Relaxed crystal structures

LaAlSi2 (P-3m1), relaxed in PBE:
{"group": "P-3m1", "cell": {"a": 4.191, "c": 11.442}, "sites": [["La", "2c", 0, 0, 0.1839], ["Al", "2d", "1/3", "2/3", 0.4178], ["Si", "2d", "1/3", "2/3", 0.0052], ["Si", "2d", "1/3", "2/3", 0.6424]]}

TbIrAl4Si2 (P4/mmm), relaxed in PBE:
{"group": "P4/mmm", "cell": {"a": 4.206, "c": 8.103}, "sites": [["Tb", "1b", 0, 0, 0.5], ["Ir", "1a", 0, 0, 0], ["Al", "4i", 0, 0.5, 0.169], ["Si", "2h", 0.5, 0.5, 0.358]]}

LaOsAl4Si2 (P4/mmm), relaxed in PBE:
{"group": "P4/mmm", "cell": {"a": 4.243, "c": 8.252}, "sites": [["La", "1b", 0, 0, 0.5], ["Os", "1a", 0, 0, 0], ["Al", "4i", 0, 0.5, 0.1659], ["Si", "2h", 0.5, 0.5, 0.3592]]}

SrPtAl4Si2 (P4/mmm), relaxed in PBE:
{"group": "P4/mmm", "cell": {"a": 4.31, "c": 8.145}, "sites": [["Sr", "1b", 0, 0, 0.5], ["Pt", "1a", 0, 0, 0], ["Al", "4i", 0, 0.5, 0.1703], ["Si", "2h", 0.5, 0.5, 0.354]]}
